Crystal record: Hg3InGa2C3 (P-62m)

This crystal was built from Tl3InGa2C3 (P-62m; itself a randomly generated crystal) by replacing Tl by Hg.

How was it computed?
Quantum ESPRESSO relaxed the cell in PBEsol, with GBRV 1.5 ultrasoft PBEsol pseudopotentials, cutoffs of 50 Ry for the orbitals and 400 Ry for the density, and Gaussian smearing of 0.1 eV. A copy was also relaxed with the machine-learned potential PET-MAD-S 1.6.

Computing times, on virtual CPUs of a shared server
Method | k-points | One run
PBEsol (Quantum ESPRESSO) | 6×6×6 | 91 s on 4 CPUs
r2SCAN (VASP) | 6×6×6 | not given
PET-MAD-S 1.6 | n/a | under 1 s on 1 CPU
One run is the wall time to compute the 9-atom cell from scratch, at fixed geometry with those k-points, plus any analysis of its bands, orbitals and charges, which differs between methods.

An atom moved by 1.7 Å as the cell relaxed, so its bonds may not be those that it was built with. A machine-learned potential finds that this structure, once disturbed, distorts and gains at least 99 meV per atom. The density of states is a broadened average over interpolated bands, and can be 20% or more from the value at the Fermi level itself. The formation energy's elemental references include diamond-cubic C.

Where are the atoms?
The crystal is hexagonal (P-62m). Its primitive cell in POSCAR format:
Hg3InGa2C3
1.0
6.1213 0 0
-3.0606 5.3012 0
0 0 4.8275
C Ga In Hg
3 2 1 3
Direct
0.3562 0.3562 0
0.6438 0 0
0 0.6438 0
0.3333 0.6667 0
0.6667 0.3333 0
0 0 0
0.3736 0.3736 0.5
0 0.6264 0.5
0.6264 0 0.5

What does the calculation predict?
Property | Method and value
Formation energy (eV/atom) | PBEsol gives 0.729, PET-MAD-S 1.6 gives 0.671
Volume per atom (Å³) | PBEsol gives 17.41, PET-MAD-S 1.6 gives 17.79
Bulk modulus (GPa) | PET-MAD-S 1.6 gives 85
Density of states at E_F (states/eV per atom) | PBEsol gives 0.19

It has no band gap in PBEsol. With 8×8×8 k-points in place of 6×6×6, PBEsol gives a density of states at E_F of 0.28 states/eV per atom.

What is known of its stability?
At 0 K, PET-MAD-S 1.6 finds it unstable, with imaginary vibration in a supercell of 72 atoms (down to 442i cm⁻¹). In PBEsol it is unstable against its elements.